Relaxed surfaces of HfVO4 (P2/c)

Miller indices refer to the conventional cell with roughly a = 4.8 Å, b = 5.1 Å, c = 5.0 Å, beta = 96.8°. A slab's termination, or an adsorbate's site, needn't be the most stable one. Unless it was free, the lattice is the bulk crystal's, which may come from another functional.

A (010) slab with H2O added as an adsorbate (2 H, 16 Hf, 65 O and 16 V atoms), relaxed in r2SCAN with the first 32 atoms held:
99
Lattice="-10.0009 0 0 3.8478 -9.6251 0 0 0 24.423" pbc="T T F"
O -3.447 -8.611 6.182
O 1.554 -8.611 6.182
O -5.711 -5.882 6.179
O -0.711 -5.882 6.179
O -7.871 -3.799 6.182
O -2.871 -3.798 6.182
O -5.135 -1.069 6.179
O -0.135 -1.07 6.179
V -6.791 -4.842 7.142
V -1.791 -4.841 7.142
V -6.215 -0.029 7.142
V -1.214 -0.029 7.141
Hf -4.58 -7.246 7.176
Hf 0.42 -7.246 7.177
Hf -9.004 -2.434 7.177
Hf -4.004 -2.433 7.176
O -6.081 -8.465 7.91
O -1.08 -8.465 7.911
O -3.082 -6.027 7.905
O 1.919 -6.027 7.905
O -5.504 -3.652 7.91
O -0.504 -3.652 7.911
O -7.506 -1.215 7.905
O -2.505 -1.214 7.905
O -3.559 -8.45 8.765
O 1.441 -8.449 8.765
O -5.604 -6.044 8.76
O -0.603 -6.044 8.761
O -7.983 -3.637 8.765
O -2.982 -3.637 8.765
O -5.027 -1.231 8.761
O -0.026 -1.231 8.761
V -4.285 -4.846 9.377
V 0.713 -4.848 9.37
V -8.717 -0.032 9.375
V -3.715 -0.022 9.378
Hf -7.067 -7.254 9.712
Hf -2.069 -7.26 9.715
Hf -6.506 -2.43 9.704
Hf -1.517 -2.434 9.713
O -5.509 -8.395 10.501
O -0.503 -8.378 10.507
O -3.63 -6.125 10.477
O 1.378 -6.1 10.501
O -4.956 -3.584 10.504
O 0.045 -3.588 10.507
O -8.067 -1.294 10.498
O -3.083 -1.291 10.488
O -7.432 -3.575 11.342
O -2.465 -3.572 11.34
O -2.98 -8.4 11.4
O 2.003 -8.388 11.404
O -6.108 -6.114 11.352
O -1.131 -6.084 11.393
O -5.6 -1.313 11.42
O -0.588 -1.287 11.386
Hf 0.966 -2.463 12.149
Hf -4.546 -7.235 12.156
Hf 0.406 -7.233 12.2
Hf -4.021 -2.475 12.163
V -6.842 -4.871 12.447
V -1.728 -4.78 12.509
V -1.279 -0.05 12.515
V -6.256 -0.07 12.555
O -6.01 -8.512 13.142
O -1.012 -8.518 13.143
O 1.971 -6.14 13.063
O -3.124 -5.968 13.058
O -0.579 -3.516 13.129
O -2.608 -1.201 13.07
O -5.531 -3.678 13.173
O -7.63 -1.218 13.169
O -8.1 -3.707 13.755
O -3.584 -8.37 13.914
O -3.067 -3.581 13.891
O 1.406 -8.458 13.979
O -5.618 -6.07 13.972
O -0.554 -5.96 13.952
O -5.166 -1.211 14.037
O -0.101 -1.175 14.051
V -5.035 -9.411 14.606
V -0.107 -9.511 14.705
Hf 2.802 -7.17 14.681
Hf -2.15 -7.029 14.653
V -4.436 -4.704 14.654
Hf -6.709 -2.494 14.727
Hf -1.677 -2.317 14.723
V 0.719 -4.591 15.071
O -3.302 -5.836 15.642
O -1.11 -8.554 15.724
O -5.941 -8.528 15.724
O 1.618 -5.978 15.743
O -5.276 -3.693 15.717
O -2.824 -1.023 15.651
O -7.501 -0.765 15.744
O -0.638 -3.769 15.777
O -8.049 -3.356 16.095
H -6.831 -0.137 16.056
H -8.206 -3.173 17.024

A (010) slab with H2O added as an adsorbate (2 H, 16 Hf, 65 O and 16 V atoms), relaxed in r2SCAN with the first 32 atoms held:
99
Lattice="-10.0009 0 0 3.8478 -9.6251 0 0 0 24.423" pbc="T T F"
O -3.447 -8.611 6.182
O 1.554 -8.611 6.182
O -5.711 -5.882 6.179
O -0.711 -5.882 6.179
O -7.871 -3.799 6.182
O -2.871 -3.798 6.182
O -5.135 -1.069 6.179
O -0.135 -1.07 6.179
V -6.791 -4.842 7.142
V -1.791 -4.841 7.142
V -6.215 -0.029 7.142
V -1.214 -0.029 7.141
Hf -4.58 -7.246 7.176
Hf 0.42 -7.246 7.177
Hf -9.004 -2.434 7.177
Hf -4.004 -2.433 7.176
O -6.081 -8.465 7.91
O -1.08 -8.465 7.911
O -3.082 -6.027 7.905
O 1.919 -6.027 7.905
O -5.504 -3.652 7.91
O -0.504 -3.652 7.911
O -7.506 -1.215 7.905
O -2.505 -1.214 7.905
O -3.559 -8.45 8.765
O 1.441 -8.449 8.765
O -5.604 -6.044 8.76
O -0.603 -6.044 8.761
O -7.983 -3.637 8.765
O -2.982 -3.637 8.765
O -5.027 -1.231 8.761
O -0.026 -1.231 8.761
V -4.291 -4.84 9.373
V 0.711 -4.843 9.376
V -8.715 -0.03 9.375
V -3.712 -0.032 9.372
Hf -7.079 -7.248 9.705
Hf -2.077 -7.248 9.708
Hf -6.506 -2.432 9.709
Hf -1.5 -2.441 9.714
O -5.514 -8.385 10.496
O -0.511 -8.387 10.495
O -3.639 -6.103 10.491
O 1.36 -6.108 10.485
O -4.944 -3.576 10.501
O 0.062 -3.578 10.504
O -8.07 -1.296 10.488
O -3.068 -1.302 10.486
O -2.993 -8.375 11.38
O 2.004 -8.374 11.381
O -6.153 -6.108 11.392
O -1.15 -6.115 11.399
O -7.43 -3.56 11.392
O -2.422 -3.578 11.4
O -5.581 -1.295 11.385
O -0.579 -1.301 11.387
Hf -4.573 -7.256 12.164
Hf 0.401 -7.266 12.172
Hf -4.015 -2.451 12.167
Hf 0.978 -2.453 12.178
V -6.824 -4.854 12.504
V -1.839 -4.879 12.535
V -6.227 -0.034 12.506
V -1.243 -0.034 12.499
O -6.008 -8.513 13.123
O -1.006 -8.534 13.124
O -3.157 -6.025 13.108
O 1.824 -5.995 13.08
O -5.473 -3.681 13.137
O -7.595 -1.176 13.083
O -2.582 -1.186 13.073
O -0.456 -3.711 13.15
O -3.613 -8.39 13.922
O 1.426 -8.402 13.916
O -3.064 -3.572 13.933
O -5.695 -5.996 13.989
O -0.72 -6.026 14.033
O -8.057 -3.569 13.961
O -5.102 -1.224 13.974
O -0.097 -1.206 13.978
V -0.035 -9.474 14.649
V -5.09 -9.431 14.644
Hf 2.723 -7.061 14.725
V -4.547 -4.587 14.689
V 0.466 -4.647 14.696
Hf -6.698 -2.251 14.721
Hf -1.68 -2.288 14.72
Hf -2.32 -7.096 14.855
O -5.996 -8.474 15.717
O -0.832 -8.457 15.697
O 1.615 -5.811 15.666
O -3.398 -5.688 15.653
O -0.442 -3.677 15.746
O -5.489 -3.645 15.742
O -2.776 -1.03 15.656
O -7.741 -0.915 15.691
H -3.307 -9.08 16.609
O -3.158 -8.111 16.722
H -4.002 -7.728 16.987

A (010) slab with NH3 added as an adsorbate (3 H, 16 Hf, 1 N, 64 O and 16 V atoms), relaxed in r2SCAN with the first 32 atoms held:
100
Lattice="-10.0009 0 0 3.8478 -9.6251 0 0 0 24.423" pbc="T T F"
O -3.447 -8.611 6.182
O 1.554 -8.611 6.182
O -5.711 -5.882 6.179
O -0.711 -5.882 6.179
O -7.871 -3.799 6.182
O -2.871 -3.798 6.182
O -5.135 -1.069 6.179
O -0.135 -1.07 6.179
V -6.791 -4.842 7.142
V -1.791 -4.841 7.142
V -6.215 -0.029 7.142
V -1.214 -0.029 7.141
Hf -4.58 -7.246 7.176
Hf 0.42 -7.246 7.177
Hf -9.004 -2.434 7.177
Hf -4.004 -2.433 7.176
O -6.081 -8.465 7.91
O -1.08 -8.465 7.911
O -3.082 -6.027 7.905
O 1.919 -6.027 7.905
O -5.504 -3.652 7.91
O -0.504 -3.652 7.911
O -7.506 -1.215 7.905
O -2.505 -1.214 7.905
O -3.559 -8.45 8.765
O 1.441 -8.449 8.765
O -5.604 -6.044 8.76
O -0.603 -6.044 8.761
O -7.983 -3.637 8.765
O -2.982 -3.637 8.765
O -5.027 -1.231 8.761
O -0.026 -1.231 8.761
V -4.293 -4.834 9.378
V 0.71 -4.846 9.378
V -8.71 -0.033 9.378
V -3.712 -0.032 9.374
Hf -7.085 -7.242 9.706
Hf -2.088 -7.249 9.706
Hf -6.494 -2.443 9.708
Hf -1.49 -2.442 9.713
O -5.54 -8.395 10.498
O -0.527 -8.396 10.506
O -3.652 -6.106 10.482
O 1.353 -6.114 10.488
O -4.927 -3.565 10.506
O 0.071 -3.58 10.506
O -8.054 -1.308 10.481
O -3.041 -1.283 10.503
O -3.042 -8.393 11.342
O 1.977 -8.383 11.404
O -6.164 -6.11 11.392
O -1.153 -6.097 11.369
O -7.404 -3.572 11.391
O -2.414 -3.563 11.402
O -5.545 -1.275 11.388
O -0.534 -1.298 11.371
Hf -4.593 -7.281 12.15
Hf 0.371 -7.269 12.178
Hf -8.976 -2.434 12.171
Hf -4 -2.411 12.197
V -2.316 -9.615 12.501
V -6.799 -4.851 12.521
V -1.828 -4.862 12.505
V -1.252 -0.065 12.48
O -3.155 -6.023 13.049
O -6.063 -8.511 13.148
O -1.151 -8.362 13.112
O 1.828 -6.018 13.089
O -5.424 -3.686 13.142
O -2.466 -1.288 13.1
O -7.529 -1.193 13.06
O -0.429 -3.696 13.157
O -3.66 -8.405 13.909
O -7.979 -3.6 13.95
O 1.326 -8.467 13.954
O -5.686 -6.023 13.977
O -0.66 -6.021 13.993
O -2.996 -3.639 13.961
O -4.986 -1.153 13.971
O -0.039 -1.244 13.977
V -5.06 -9.478 14.674
Hf -2.251 -7.137 14.695
Hf 2.754 -7.143 14.673
V -4.497 -4.658 14.695
V 0.564 -4.687 14.663
Hf -1.578 -2.398 14.684
Hf -6.604 -2.224 14.678
V 0.115 -9.5 15.082
O -3.389 -5.853 15.63
O -7.745 -0.979 15.638
O -6.043 -8.553 15.731
O 1.673 -5.869 15.67
O -5.396 -3.657 15.724
O -0.348 -3.738 15.741
O -1.216 -8.594 15.759
O -2.792 -1.235 15.766
N 1.127 -8.487 16.834
H 1.095 -7.466 16.875
H 2.064 -8.8 17.074
H 0.502 -8.835 17.552

A (010) slab with NH3 added as an adsorbate (3 H, 16 Hf, 1 N, 64 O and 16 V atoms), relaxed in r2SCAN with the first 32 atoms held:
100
Lattice="-10.0009 0 0 3.8478 -9.6251 0 0 0 24.423" pbc="T T F"
O -3.447 -8.611 6.182
O 1.554 -8.611 6.182
O -5.711 -5.882 6.179
O -0.711 -5.882 6.179
O -7.871 -3.799 6.182
O -2.871 -3.798 6.182
O -5.135 -1.069 6.179
O -0.135 -1.07 6.179
V -6.791 -4.842 7.142
V -1.791 -4.841 7.142
V -6.215 -0.029 7.142
V -1.214 -0.029 7.141
Hf -4.58 -7.246 7.176
Hf 0.42 -7.246 7.177
Hf -9.004 -2.434 7.177
Hf -4.004 -2.433 7.176
O -6.081 -8.465 7.91
O -1.08 -8.465 7.911
O -3.082 -6.027 7.905
O 1.919 -6.027 7.905
O -5.504 -3.652 7.91
O -0.504 -3.652 7.911
O -7.506 -1.215 7.905
O -2.505 -1.214 7.905
O -3.559 -8.45 8.765
O 1.441 -8.449 8.765
O -5.604 -6.044 8.76
O -0.603 -6.044 8.761
O -7.983 -3.637 8.765
O -2.982 -3.637 8.765
O -5.027 -1.231 8.761
O -0.026 -1.231 8.761
V -4.289 -4.842 9.375
V 0.709 -4.84 9.373
V -8.714 -0.031 9.373
V -3.716 -0.028 9.375
Hf -7.077 -7.249 9.71
Hf -2.077 -7.248 9.706
Hf -6.5 -2.44 9.712
Hf -1.505 -2.431 9.708
O -5.513 -8.388 10.498
O -0.514 -8.385 10.498
O -3.641 -6.107 10.486
O 1.36 -6.104 10.491
O -4.938 -3.577 10.503
O 0.058 -3.573 10.5
O -8.068 -1.301 10.485
O -3.071 -1.296 10.486
O -2.997 -8.371 11.382
O 2.006 -8.372 11.392
O -6.152 -6.116 11.396
O -1.152 -6.107 11.392
O -7.422 -3.576 11.396
O -2.429 -3.557 11.387
O -5.581 -1.298 11.382
O -0.58 -1.289 11.384
Hf -4.6 -7.264 12.174
Hf 0.424 -7.252 12.172
Hf -9.015 -2.447 12.163
Hf -4.025 -2.448 12.173
V -6.842 -4.879 12.53
V -1.825 -4.849 12.501
V -6.241 -0.032 12.499
V -1.225 -0.035 12.513
O -6.006 -8.53 13.134
O -1.005 -8.511 13.129
O -3.173 -5.997 13.08
O 1.84 -6.021 13.105
O -5.459 -3.712 13.146
O -0.476 -3.674 13.132
O -7.583 -1.18 13.072
O -2.594 -1.172 13.077
O -3.568 -8.404 13.917
O -8.068 -3.564 13.917
O -3.057 -3.577 13.944
O 1.391 -8.386 13.959
O -5.713 -6.027 14.023
O -0.69 -5.99 13.99
O -5.096 -1.213 13.967
O -0.1 -1.219 13.979
V -5.025 -9.48 14.649
V -0.09 -9.446 14.658
Hf -2.266 -7.066 14.721
V -4.529 -4.653 14.686
V 0.464 -4.583 14.684
Hf -6.674 -2.296 14.712
Hf -1.699 -2.264 14.713
Hf 2.692 -7.097 14.859
O 1.647 -5.64 15.637
O -0.988 -8.475 15.723
O -5.793 -8.447 15.71
O -3.38 -5.815 15.663
O -5.437 -3.687 15.741
O -0.497 -3.655 15.741
O -7.77 -1.039 15.656
O -2.781 -0.965 15.675
H 1.721 -9.031 16.773
N 1.916 -8.031 16.877
H 1.071 -7.573 17.197
H 2.623 -7.935 17.598

A (010) slab with NH3 added as an adsorbate (3 H, 16 Hf, 1 N, 64 O and 16 V atoms), relaxed in r2SCAN with the first 32 atoms held:
100
Lattice="-10.0009 0 0 3.8478 -9.6251 0 0 0 24.423" pbc="T T F"
O -3.447 -8.611 6.182
O 1.554 -8.611 6.182
O -5.711 -5.882 6.179
O -0.711 -5.882 6.179
O -7.871 -3.799 6.182
O -2.871 -3.798 6.182
O -5.135 -1.069 6.179
O -0.135 -1.07 6.179
V -6.791 -4.842 7.142
V -1.791 -4.841 7.142
V -6.215 -0.029 7.142
V -1.214 -0.029 7.141
Hf -4.58 -7.246 7.176
Hf 0.42 -7.246 7.177
Hf -9.004 -2.434 7.177
Hf -4.004 -2.433 7.176
O -6.081 -8.465 7.91
O -1.08 -8.465 7.911
O -3.082 -6.027 7.905
O 1.919 -6.027 7.905
O -5.504 -3.652 7.91
O -0.504 -3.652 7.911
O -7.506 -1.215 7.905
O -2.505 -1.214 7.905
O -3.559 -8.45 8.765
O 1.441 -8.449 8.765
O -5.604 -6.044 8.76
O -0.603 -6.044 8.761
O -7.983 -3.637 8.765
O -2.982 -3.637 8.765
O -5.027 -1.231 8.761
O -0.026 -1.231 8.761
V -4.29 -4.841 9.373
V 0.711 -4.843 9.375
V -8.716 -0.029 9.375
V -3.713 -0.031 9.372
Hf -7.077 -7.248 9.706
Hf -2.076 -7.249 9.71
Hf -6.506 -2.431 9.707
Hf -1.5 -2.441 9.712
O -5.513 -8.385 10.498
O -0.512 -8.389 10.498
O -3.639 -6.105 10.491
O 1.361 -6.108 10.486
O -4.943 -3.574 10.5
O 0.062 -3.578 10.503
O -8.071 -1.296 10.486
O -3.067 -1.301 10.485
O -2.994 -8.374 11.393
O 2.005 -8.373 11.382
O -6.149 -6.109 11.392
O -1.15 -6.117 11.396
O -7.429 -3.56 11.386
O -2.422 -3.578 11.395
O -5.58 -1.291 11.386
O -0.58 -1.3 11.386
Hf -4.575 -7.254 12.171
Hf 0.402 -7.265 12.174
Hf 0.978 -2.452 12.173
Hf -4.012 -2.45 12.162
V -6.824 -4.851 12.501
V -1.841 -4.88 12.53
V -6.224 -0.036 12.514
V -1.238 -0.031 12.501
O -6.003 -8.513 13.129
O -1.004 -8.531 13.134
O -3.159 -6.023 13.104
O 1.831 -6 13.079
O -5.476 -3.675 13.133
O -0.459 -3.711 13.147
O -7.595 -1.175 13.077
O -2.584 -1.18 13.073
O 1.434 -8.405 13.917
O -8.058 -3.579 13.944
O -3.067 -3.565 13.917
O -3.608 -8.389 13.961
O -5.689 -5.992 13.99
O -0.711 -6.027 14.024
O -5.104 -1.217 13.983
O -0.099 -1.21 13.975
V -0.025 -9.477 14.65
V -5.09 -9.443 14.66
Hf 2.732 -7.062 14.723
V 0.468 -4.651 14.689
V -4.538 -4.582 14.685
Hf -6.702 -2.263 14.713
Hf -1.677 -2.294 14.713
Hf -2.31 -7.094 14.859
O -3.357 -5.638 15.639
O -5.988 -8.47 15.724
O -0.791 -8.44 15.709
O 1.618 -5.814 15.666
O -5.501 -3.656 15.741
O -0.441 -3.684 15.743
O -7.785 -0.968 15.679
O -2.774 -1.04 15.66
H -3.247 -9.031 16.781
N -3.082 -8.026 16.879
H -3.949 -7.592 17.175
H -2.396 -7.898 17.614

A (010) slab (16 Hf, 64 O and 16 V atoms), relaxed in r2SCAN with the first 32 atoms held:
96
Lattice="-10.0009 0 0 3.8478 -9.6251 0 0 0 24.423" pbc="T T F"
O -3.447 -8.611 6.182
O 1.554 -8.611 6.182
O -5.711 -5.882 6.179
O -0.711 -5.882 6.179
O -7.871 -3.799 6.182
O -2.871 -3.798 6.182
O -5.135 -1.069 6.179
O -0.135 -1.07 6.179
V -6.791 -4.842 7.142
V -1.791 -4.841 7.142
V -6.215 -0.029 7.142
V -1.214 -0.029 7.141
Hf -4.58 -7.246 7.176
Hf 0.42 -7.246 7.177
Hf -9.004 -2.434 7.177
Hf -4.004 -2.433 7.176
O -6.081 -8.465 7.91
O -1.08 -8.465 7.911
O -3.082 -6.027 7.905
O 1.919 -6.027 7.905
O -5.504 -3.652 7.91
O -0.504 -3.652 7.911
O -7.506 -1.215 7.905
O -2.505 -1.214 7.905
O -3.559 -8.45 8.765
O 1.441 -8.449 8.765
O -5.604 -6.044 8.76
O -0.603 -6.044 8.761
O -7.983 -3.637 8.765
O -2.982 -3.637 8.765
O -5.027 -1.231 8.761
O -0.026 -1.231 8.761
V -4.289 -4.843 9.375
V 0.711 -4.843 9.375
V -8.714 -0.03 9.374
V -3.713 -0.03 9.374
Hf -7.078 -7.249 9.708
Hf -2.077 -7.249 9.708
Hf -6.501 -2.436 9.709
Hf -1.501 -2.436 9.708
O -5.515 -8.388 10.502
O -0.515 -8.388 10.502
O -3.641 -6.109 10.485
O 1.36 -6.109 10.485
O -4.94 -3.576 10.503
O 0.061 -3.576 10.503
O -8.065 -1.296 10.485
O -3.065 -1.296 10.485
O -2.999 -8.376 11.392
O 2.001 -8.376 11.392
O -6.148 -6.106 11.384
O -1.147 -6.106 11.384
O -7.424 -3.563 11.392
O -2.423 -3.563 11.392
O -5.572 -1.294 11.384
O -0.572 -1.294 11.384
Hf -4.593 -7.263 12.173
Hf 0.408 -7.262 12.173
Hf -9.017 -2.45 12.173
Hf -4.017 -2.45 12.173
V -6.817 -4.856 12.507
V -1.816 -4.856 12.507
V -6.24 -0.043 12.508
V -1.24 -0.043 12.508
O -6.03 -8.505 13.144
O -1.029 -8.505 13.144
O -3.153 -6.01 13.07
O 1.848 -6.011 13.07
O -5.455 -3.692 13.145
O -0.455 -3.692 13.144
O -7.578 -1.197 13.07
O -2.577 -1.198 13.07
O -3.623 -8.394 13.953
O 1.377 -8.394 13.953
O -5.686 -6.012 13.98
O -0.686 -6.012 13.98
O -8.05 -3.582 13.952
O -3.049 -3.581 13.952
O -5.111 -1.199 13.982
O -0.111 -1.199 13.982
V -5.106 -9.434 14.695
V -0.106 -9.433 14.695
Hf -2.278 -7.07 14.733
Hf 2.723 -7.07 14.733
V -4.531 -4.622 14.695
V 0.47 -4.621 14.695
Hf -6.702 -2.258 14.733
Hf -1.702 -2.258 14.732
O -6.029 -8.477 15.739
O -1.028 -8.477 15.74
O -3.393 -5.8 15.651
O 1.608 -5.8 15.651
O -5.453 -3.666 15.74
O -0.453 -3.666 15.739
O -7.817 -0.988 15.651
O -2.817 -0.987 15.651
